Relaxed structures from a DFT study of Mn on Ga's site at the P core of the 30° Shockley partial in GaP (F-43m)

They can include metastable forms and reference structures, such as a clean host or a free molecule. Learned potentials proposed many of the starting structures, and made any amorphous part.

The defect in the dipole's cell (Ga287MnP288, charge -2, net moment 4 μB), relaxed in r2SCAN:
576
Lattice="20.6184 -18.908 0.9328 19.5518 18.908 -0.8187 0 0 15.4207" pbc="T T T"
P 12.013 9.044 -0.352
Ga 27.623 9.832 -0.268
P 16.526 5.886 -0.186
Ga 25.439 6.674 -0.194
P 18.737 9.029 -0.158
P 25.411 9.029 -0.195
Ga 14.257 9.821 -0.229
P 14.284 12.189 -0.2
Ga 23.282 3.53 -0.095
P 23.221 5.888 -0.146
Ga 18.755 6.667 -0.149
Ga 20.964 9.813 -0.148
P 20.968 12.173 -0.111
Ga 16.527 12.968 -0.124
Ga 23.191 12.96 -0.134
P 23.211 15.317 -0.056
Ga 14.573 0.361 0.037
P 16.588 15.33 -0.038
Ga 18.829 16.132 -0.008
P 12.435 -0.488 0.096
Ga 25.826 -2.745 0.225
Ga 12.506 -2.81 0.292
P 30.426 -3.446 0.386
Ga 10.319 -6.054 0.462
Ga 30.408 -5.834 0.476
P 10.351 -3.748 0.479
P 8.071 -6.74 0.583
Ga 5.868 -2.79 0.71
Ga 32.694 -2.701 0.827
P 5.879 -0.418 0.887
Ga 3.742 0.422 0.96
P 39.624 -0.408 1.073
Ga 37.428 0.396 1.125
P 32.868 -0.355 1.231
P 4.056 2.773 1.165
Ga 6.339 3.53 1.228
P 6.385 5.901 1.322
Ga 33.165 3.603 1.445
P 33.202 5.951 1.482
Ga 8.642 6.662 1.485
Ga 10.893 9.858 1.55
P 10.977 2.677 1.587
P 30.952 2.887 1.611
P 13.156 5.882 1.642
Ga 28.759 6.731 1.614
P 28.745 9.073 1.638
P 9.196 -0.621 1.691
Ga 13.201 3.51 1.703
P 26.559 5.902 1.725
Ga 15.392 6.668 1.727
P 15.383 9.035 1.711
Ga 24.301 9.813 1.742
P 17.719 2.743 1.823
P 24.404 2.747 1.836
Ga 19.939 3.527 1.839
Ga 26.612 3.541 1.776
P 19.882 5.886 1.786
Ga 22.104 6.67 1.782
P 22.079 9.028 1.775
Ga 17.618 9.816 1.767
P 17.635 12.179 1.805
P 24.296 12.167 1.776
Ga 19.867 12.967 1.827
P 28.887 -0.389 1.881
Ga 11.319 0.339 1.95
Ga 24.533 0.389 1.933
P 19.914 15.328 1.911
Ga 22.142 16.13 1.898
P 15.67 -0.406 2.002
P 22.324 -0.404 1.967
Ga 17.866 0.386 1.974
P 18.007 -16.143 2.125
Ga 20.232 -15.345 2.095
P 20.235 -3.545 2.102
Ga 15.78 -2.763 2.125
Ga 22.455 -2.761 2.104
P 20.296 -12.983 2.167
Ga 15.865 -12.182 2.224
Ga 22.53 -12.198 2.178
P 15.87 -9.828 2.247
P 22.551 -9.834 2.202
Ga 24.788 -9.053 2.245
Ga 18.09 -9.044 2.203
P 18.069 -6.688 2.185
P 24.779 -6.689 2.217
Ga 20.29 -5.903 2.169
P 13.59 -3.59 2.222
P 26.973 -3.534 2.194
Ga 29.204 -2.708 2.236
Ga 30.94 0.629 2.242
Ga 13.623 -5.935 2.265
Ga 27.014 -5.896 2.285
Ga 9.199 -2.905 2.34
P 29.277 -9.86 2.384
Ga 11.425 -9.083 2.373
P 11.416 -6.745 2.399
P 31.532 -6.666 2.438
Ga 6.961 -5.959 2.527
P 6.974 -3.614 2.585
Ga 33.785 -5.912 2.65
P 33.838 -3.548 2.737
Ga 7.209 0.366 2.691
Ga 36.103 -2.778 2.832
P 2.701 -0.409 2.881
Ga 0.516 0.403 2.93
P 36.333 -0.419 3.038
Ga 34.143 0.362 3.132
P 7.5 2.701 3.146
P 34.247 2.753 3.331
P 9.773 5.834 3.439
Ga 32.098 6.724 3.431
Ga 9.791 3.435 3.45
P 29.858 6.02 3.544
Ga 12.011 6.657 3.545
P 12.014 9.042 3.503
Ga 29.885 3.698 3.55
Ga 14.256 9.824 3.627
Ga 27.634 9.839 3.585
P 14.352 2.736 3.678
P 27.726 2.759 3.697
Ga 16.581 3.523 3.732
P 16.527 5.887 3.671
P 23.228 5.891 3.708
Ga 18.757 6.669 3.707
Ga 25.445 6.684 3.658
P 18.741 9.032 3.697
P 25.418 9.04 3.659
Ga 20.969 9.818 3.707
P 14.278 12.194 3.658
P 20.981 12.18 3.743
Ga 16.521 12.969 3.736
Ga 23.208 12.972 3.72
Ga 27.801 0.376 3.824
P 21.071 2.744 3.778
Ga 23.284 3.531 3.758
P 16.576 15.331 3.828
P 23.256 15.333 3.792
P 19.005 -0.402 3.902
P 25.606 -0.403 3.899
Ga 14.502 0.379 3.896
Ga 21.207 0.386 3.885
Ga 18.817 16.13 3.853
P 21.328 -16.138 4.017
Ga 23.573 -15.343 4.031
Ga 19.112 -2.76 4.021
P 12.289 -0.427 3.971
Ga 16.903 -15.349 4.07
P 16.963 -12.986 4.136
P 23.641 -12.98 4.108
Ga 19.186 -12.196 4.103
P 19.201 -9.835 4.128
Ga 21.429 -9.05 4.126
P 21.413 -6.689 4.105
Ga 16.954 -5.906 4.115
Ga 23.643 -5.908 4.129
P 16.904 -3.551 4.053
P 23.588 -3.549 4.055
Ga 12.451 -2.779 4.124
Ga 25.816 -2.753 4.088
Ga 25.889 -12.206 4.171
P 25.917 -9.834 4.186
Ga 14.762 -9.054 4.189
P 14.743 -6.705 4.181
P 28.171 -6.665 4.238
P 30.44 -3.443 4.236
P 12.547 -9.844 4.277
Ga 28.161 -9.046 4.286
Ga 10.281 -5.92 4.316
Ga 30.413 -5.833 4.329
P 10.246 -3.556 4.327
P 8.069 -6.72 4.439
Ga 5.937 -2.783 4.56
Ga 32.73 -2.733 4.67
P 6.138 -0.417 4.669
Ga 31.007 0.626 4.724
Ga 3.918 0.394 4.764
P 39.574 -0.409 4.951
Ga 37.378 0.397 5.012
P 4.088 2.759 5.008
P 33.056 -0.412 5.078
Ga 6.359 3.517 5.074
P 6.396 5.893 5.164
Ga 33.184 3.61 5.281
P 33.209 5.956 5.338
Ga 8.65 6.653 5.336
P 30.987 2.871 5.428
Ga 10.894 9.859 5.405
P 10.956 2.686 5.465
P 13.154 5.879 5.503
Ga 28.755 6.743 5.495
P 28.743 9.084 5.504
Ga 13.194 3.505 5.575
Ga 26.604 3.547 5.612
P 19.885 5.888 5.641
P 26.555 5.908 5.581
Ga 15.391 6.667 5.584
Ga 22.107 6.671 5.635
P 15.384 9.034 5.564
P 22.081 9.03 5.63
Ga 17.621 9.816 5.621
Ga 24.302 9.815 5.598
P 24.297 12.169 5.635
P 29.063 -0.339 5.726
P 17.726 2.745 5.68
P 24.398 2.749 5.692
Ga 19.945 3.528 5.695
P 17.642 12.179 5.657
Ga 19.874 12.97 5.679
Ga 22.163 16.137 5.74
P 15.67 -0.404 5.82
P 22.306 -0.406 5.836
Ga 17.869 0.387 5.804
Ga 24.504 0.389 5.812
P 19.93 15.331 5.756
Ga 11.156 0.35 5.892
P 17.996 -16.142 5.985
Ga 20.225 -15.344 5.955
P 20.293 -12.982 6.024
Ga 22.527 -12.193 6.035
P 18.069 -6.688 6.046
Ga 20.29 -5.904 6.027
P 13.571 -3.564 6.046
P 20.233 -3.546 5.963
P 26.994 -3.515 6.046
Ga 15.772 -2.761 5.966
Ga 22.452 -2.762 5.964
Ga 15.871 -12.181 6.08
P 15.873 -9.829 6.108
P 22.552 -9.83 6.057
Ga 18.091 -9.044 6.062
Ga 24.79 -9.047 6.101
P 24.786 -6.681 6.071
Ga 13.616 -5.917 6.105
Ga 27.024 -5.882 6.137
Ga 29.233 -2.676 6.084
P 29.281 -9.867 6.235
Ga 11.421 -9.068 6.207
P 11.408 -6.725 6.211
P 31.53 -6.665 6.294
Ga 9.177 -2.847 6.338
Ga 6.961 -5.951 6.392
Ga 33.781 -5.91 6.515
P 6.967 -3.611 6.471
P 33.826 -3.545 6.615
Ga 36.088 -2.767 6.698
P 2.768 -0.401 6.677
Ga 0.568 0.4 6.743
Ga 7.141 0.384 6.692
P 9.223 -0.578 6.801
P 36.264 -0.403 6.933
P 7.472 2.729 7.021
Ga 34.056 0.421 7.052
P 34.235 2.785 7.196
Ga 9.773 3.442 7.331
P 9.768 5.84 7.3
Ga 32.09 6.731 7.284
Ga 29.892 3.596 7.385
P 29.874 5.953 7.389
Ga 12.008 6.661 7.404
P 12.015 9.045 7.357
Ga 27.625 9.846 7.443
P 14.366 2.736 7.537
P 27.708 2.776 7.542
P 16.531 5.894 7.527
Ga 25.44 6.679 7.516
P 25.415 9.035 7.516
Ga 14.259 9.822 7.481
P 14.287 12.19 7.51
Ga 27.877 0.423 7.618
P 21.07 2.743 7.637
Ga 16.585 3.531 7.588
Ga 23.284 3.532 7.615
P 23.223 5.891 7.565
Ga 18.761 6.673 7.562
P 18.742 9.034 7.553
Ga 20.969 9.819 7.562
P 20.977 12.18 7.599
Ga 16.53 12.97 7.586
Ga 23.202 12.972 7.577
P 25.665 -0.391 7.727
Ga 14.58 0.378 7.747
Ga 21.183 0.384 7.746
P 16.594 15.331 7.672
P 23.236 15.33 7.652
Ga 18.838 16.132 7.701
P 12.412 -0.421 7.783
P 18.976 -0.401 7.759
P 21.342 -16.14 7.863
Ga 16.903 -15.346 7.932
Ga 23.587 -15.349 7.875
P 16.886 -3.545 7.907
P 23.598 -3.543 7.908
Ga 19.098 -2.758 7.875
Ga 25.826 -2.745 7.936
P 16.964 -12.983 7.995
P 23.647 -12.984 7.955
Ga 19.187 -12.195 7.961
Ga 25.895 -12.213 8.019
P 19.205 -9.834 7.985
P 25.918 -9.839 8.037
Ga 14.75 -9.047 8.041
Ga 21.432 -9.048 7.983
P 14.726 -6.694 8.031
P 21.418 -6.687 7.961
Ga 16.942 -5.901 7.97
Ga 23.648 -5.903 7.983
Ga 12.465 -2.779 7.98
P 12.529 -9.825 8.131
Ga 28.16 -9.045 8.135
P 28.167 -6.665 8.09
P 30.426 -3.446 8.095
Ga 10.318 -6.005 8.178
Ga 30.408 -5.834 8.185
P 10.314 -3.696 8.19
P 8.075 -6.725 8.296
Ga 5.899 -2.76 8.425
Ga 32.694 -2.701 8.537
P 5.983 -0.393 8.595
Ga 3.819 0.406 8.652
P 39.639 -0.408 8.782
Ga 37.439 0.395 8.835
P 32.867 -0.355 8.942
P 4.067 2.768 8.871
Ga 6.343 3.53 8.943
P 6.389 5.903 9.026
Ga 33.164 3.604 9.155
P 33.202 5.952 9.191
Ga 8.641 6.675 9.187
P 10.973 2.691 9.32
P 30.952 2.888 9.321
Ga 28.759 6.737 9.324
P 28.745 9.08 9.348
Ga 10.895 9.863 9.259
Ga 13.197 3.516 9.427
P 13.159 5.889 9.356
P 26.56 5.905 9.435
Ga 15.394 6.673 9.44
P 15.386 9.039 9.422
P 17.722 2.746 9.539
P 24.404 2.749 9.547
Ga 26.613 3.543 9.486
P 19.884 5.889 9.498
Ga 22.106 6.673 9.493
P 22.081 9.031 9.486
Ga 17.621 9.82 9.478
Ga 24.302 9.818 9.453
P 17.639 12.183 9.515
P 24.299 12.172 9.488
Ga 19.872 12.971 9.536
P 9.168 -0.581 9.577
P 28.887 -0.389 9.591
Ga 24.533 0.39 9.643
Ga 19.941 3.529 9.552
P 19.925 15.333 9.62
Ga 22.157 16.135 9.605
P 15.663 -0.4 9.71
P 22.323 -0.403 9.677
Ga 11.281 0.345 9.698
Ga 17.86 0.388 9.679
P 18.011 -16.144 9.835
Ga 20.237 -15.347 9.804
P 20.234 -3.544 9.812
Ga 15.765 -2.756 9.832
Ga 22.455 -2.76 9.814
P 20.299 -12.985 9.877
Ga 15.865 -12.181 9.935
Ga 22.533 -12.2 9.887
P 22.553 -9.836 9.912
Ga 18.09 -9.043 9.913
P 18.068 -6.686 9.895
P 24.78 -6.69 9.926
Ga 20.29 -5.902 9.879
P 13.565 -3.561 9.916
P 26.973 -3.534 9.904
Ga 29.205 -2.708 9.946
P 15.87 -9.827 9.957
Ga 24.79 -9.054 9.954
Ga 13.612 -5.91 9.967
Ga 27.015 -5.896 9.994
Ga 30.939 0.63 9.952
P 29.277 -9.851 10.086
Ga 11.419 -9.059 10.086
P 11.403 -6.714 10.118
P 31.534 -6.662 10.147
Ga 9.188 -2.835 10.096
Ga 6.963 -5.947 10.241
P 6.978 -3.606 10.306
Ga 33.787 -5.91 10.36
P 33.839 -3.547 10.446
Ga 36.106 -2.778 10.54
Ga 7.265 0.384 10.501
P 2.743 -0.404 10.581
Ga 0.547 0.4 10.633
P 36.336 -0.419 10.744
Ga 34.144 0.362 10.839
P 7.494 2.735 10.87
P 34.248 2.753 11.039
P 9.766 5.871 11.138
Ga 32.098 6.726 11.138
Ga 9.781 3.484 11.172
P 12.016 9.051 11.213
Ga 29.885 3.699 11.259
P 29.858 6.021 11.252
Ga 12.01 6.668 11.257
Ga 14.258 9.829 11.337
Ga 27.636 9.843 11.296
P 14.348 2.737 11.393
P 27.726 2.759 11.407
Ga 16.572 3.525 11.445
P 16.527 5.89 11.383
P 23.228 5.891 11.418
Ga 18.756 6.67 11.418
Ga 25.446 6.686 11.369
P 18.741 9.033 11.407
P 25.419 9.042 11.369
Ga 20.969 9.819 11.417
P 14.28 12.198 11.368
Ga 16.523 12.972 11.445
Ga 23.206 12.973 11.431
Ga 27.8 0.376 11.534
P 21.071 2.744 11.49
Ga 23.284 3.532 11.468
P 20.98 12.181 11.454
P 16.578 15.333 11.536
P 23.253 15.335 11.508
P 18.999 -0.401 11.609
P 25.606 -0.403 11.609
Ga 14.484 0.373 11.607
Ga 21.202 0.386 11.594
Ga 18.819 16.131 11.559
P 21.335 -16.139 11.726
Ga 23.579 -15.346 11.736
Ga 19.106 -2.758 11.728
P 12.29 -0.396 11.694
Ga 16.905 -15.35 11.779
P 16.964 -12.985 11.845
P 23.645 -12.982 11.817
Ga 19.187 -12.196 11.812
P 19.202 -9.834 11.837
Ga 21.43 -9.05 11.835
P 21.413 -6.689 11.815
Ga 16.95 -5.902 11.822
Ga 23.643 -5.909 11.839
P 16.897 -3.548 11.758
P 23.588 -3.549 11.765
Ga 25.816 -2.754 11.798
Ga 12.445 -2.731 11.832
Ga 25.893 -12.205 11.879
P 25.918 -9.833 11.895
Ga 14.759 -9.045 11.895
P 14.738 -6.695 11.881
P 28.172 -6.664 11.947
P 30.44 -3.442 11.946
P 12.547 -9.842 11.98
Ga 28.162 -9.045 11.995
Ga 10.275 -5.886 12.05
Ga 30.413 -5.832 12.039
P 10.236 -3.516 12.084
P 8.071 -6.717 12.151
Ga 5.934 -2.785 12.274
Ga 32.731 -2.732 12.379
P 6.128 -0.419 12.428
Ga 31.007 0.626 12.433
Ga 3.915 0.396 12.5
P 39.581 -0.407 12.649
Ga 37.382 0.397 12.716
P 4.082 2.763 12.722
P 33.056 -0.411 12.786
Ga 6.349 3.531 12.787
P 6.394 5.902 12.879
Ga 33.185 3.609 12.988
P 33.21 5.955 13.044
Ga 8.649 6.663 13.046
P 10.914 2.702 13.129
P 30.988 2.871 13.137
Ga 10.894 9.862 13.115
P 13.151 5.88 13.21
Ga 28.754 6.74 13.204
P 28.744 9.08 13.212
Ga 13.146 3.499 13.27
Ga 26.604 3.546 13.322
P 26.555 5.906 13.291
Ga 15.385 6.668 13.293
Ga 22.105 6.668 13.345
P 15.383 9.035 13.275
P 22.077 9.026 13.34
Ga 17.619 9.816 13.332
Ga 24.298 9.808 13.308
P 24.289 12.161 13.347
P 29.063 -0.339 13.436
P 17.722 2.743 13.389
P 24.397 2.748 13.402
Ga 19.941 3.526 13.406
P 19.883 5.886 13.351
P 17.639 12.178 13.367
Ga 19.87 12.969 13.388
P 15.671 -0.406 13.529
P 22.303 -0.406 13.545
Ga 17.865 0.385 13.516
Ga 24.502 0.388 13.522
P 19.921 15.33 13.468
Ga 22.15 16.136 13.451
P 17.997 -16.142 13.694
Ga 20.226 -15.344 13.662
P 20.294 -12.982 13.733
Ga 22.529 -12.193 13.743
Ga 20.288 -5.903 13.736
P 13.572 -3.565 13.747
P 20.23 -3.546 13.67
Ga 15.771 -2.761 13.676
Ga 22.45 -2.762 13.672
Mn 11.082 0.335 13.674
Ga 15.871 -12.179 13.787
P 15.872 -9.826 13.813
P 22.553 -9.83 13.767
Ga 18.091 -9.043 13.77
Ga 24.791 -9.048 13.811
P 18.067 -6.686 13.753
P 24.786 -6.682 13.782
Ga 13.619 -5.914 13.811
Ga 27.025 -5.883 13.848
P 26.995 -3.516 13.757
Ga 29.233 -2.676 13.795
P 29.28 -9.859 13.948
Ga 11.424 -9.078 13.913
P 11.415 -6.738 13.916
P 31.53 -6.663 14.005
Ga 6.953 -5.969 14.101
Ga 9.154 -2.861 14.127
Ga 33.781 -5.908 14.225
P 6.949 -3.631 14.188
P 33.826 -3.544 14.324
Ga 36.088 -2.766 14.407
P 2.739 -0.401 14.393
Ga 0.547 0.402 14.453
Ga 7.064 0.377 14.465
P 36.265 -0.402 14.638
P 7.454 2.724 14.732
Ga 34.056 0.421 14.76
P 9.125 -0.599 14.863
P 34.235 2.786 14.905
Ga 9.768 3.445 14.999
P 9.76 5.846 15.015
Ga 32.092 6.723 14.992
Ga 29.892 3.594 15.095
P 29.874 5.95 15.099
Ga 12.003 6.659 15.108
P 14.348 2.722 15.231
Ga 27.877 0.422 15.328
P 21.068 2.741 15.346
P 27.708 2.774 15.252
Ga 16.569 3.522 15.292
P 25.664 -0.392 15.436
P 18.976 -0.402 15.47
Ga 21.182 0.382 15.457
P 21.335 -16.138 15.575
Ga 16.903 -15.345 15.641
Ga 23.58 -15.345 15.585
P 16.889 -3.547 15.615
P 23.596 -3.543 15.618
Ga 19.1 -2.759 15.585
P 16.963 -12.982 15.703
P 23.645 -12.981 15.667
Ga 19.186 -12.195 15.669
Ga 25.894 -12.21 15.732
P 19.204 -9.833 15.693
Ga 14.752 -9.049 15.75
Ga 21.432 -9.048 15.692
P 14.729 -6.697 15.738
P 21.417 -6.687 15.67
Ga 16.944 -5.903 15.68
Ga 23.648 -5.903 15.693
P 12.533 -9.835 15.837
P 25.917 -9.837 15.75
P 28.168 -6.666 15.804
Ga 28.161 -9.047 15.85
